Computed properties of LuH2Cl (P6/mmm)

LuH2Cl was modelled from YH2Cl (P6/mmm; itself a randomly generated crystal) by replacing Y by Lu.

The geometry is from PBE (VASP, 520 eV cutoff) under symmetry constraints. Single-point runs followed with the hybrid PBE0 (Quantum ESPRESSO) and r2SCAN (GPAW). Values from the machine-learned potential PET-OMAD-S follow a separate relaxation.

Computing times, on virtual CPUs of a shared server
Method | k-points | One run
PBE (VASP) | 12×12×7 | not given
r2SCAN (GPAW) | 12×12×7 | 2.3 min on 2 CPUs
PBE0 (Quantum ESPRESSO) | 6×6×4 | not given
PET-OMAD-S | n/a | under 1 s on 1 CPU
One run is the wall time to compute the 4-atom cell from scratch, at fixed geometry with those k-points, plus any analysis of its bands, orbitals and charges, which differs between methods.

The crystal is hexagonal (P6/mmm). Its primitive cell in POSCAR format:
LuH2Cl
1.0
3.7369 0 0
-1.8685 3.2363 0
0 0 5.1427
H Cl Lu
2 1 1
Direct
0.3333 0.6667 0.5
0.6667 0.3333 0.5
0 0 0
0 0 0.5

Lu has 2 Cl at 2.57 and 6 H at 2.16 Å.

Property | Method and value
Band gap (eV) | PBE gives 0.07, PBE0 gives 1.64, r2SCAN gives 0.20
Formation energy (eV/atom) | PBE gives −1.063, PET-OMAD-S gives −0.963
Volume per atom (Å³) | PBE gives 15.55, PET-OMAD-S gives 14.77
Bulk modulus (GPa) | PBE gives 61, PET-OMAD-S gives 66
Shear modulus (GPa) | PBE gives 29, PET-OMAD-S gives 26
Highest TO phonon at Γ (cm⁻¹) | PBE gives 1381, PET-OMAD-S gives 1317

G0W0@PBE in the program ABINIT has no result, as it failed a test of convergence.

At 0 K, PBE finds no imaginary vibration at the zone centre, though PET-OMAD-S finds a vibration that is very soft or unstable.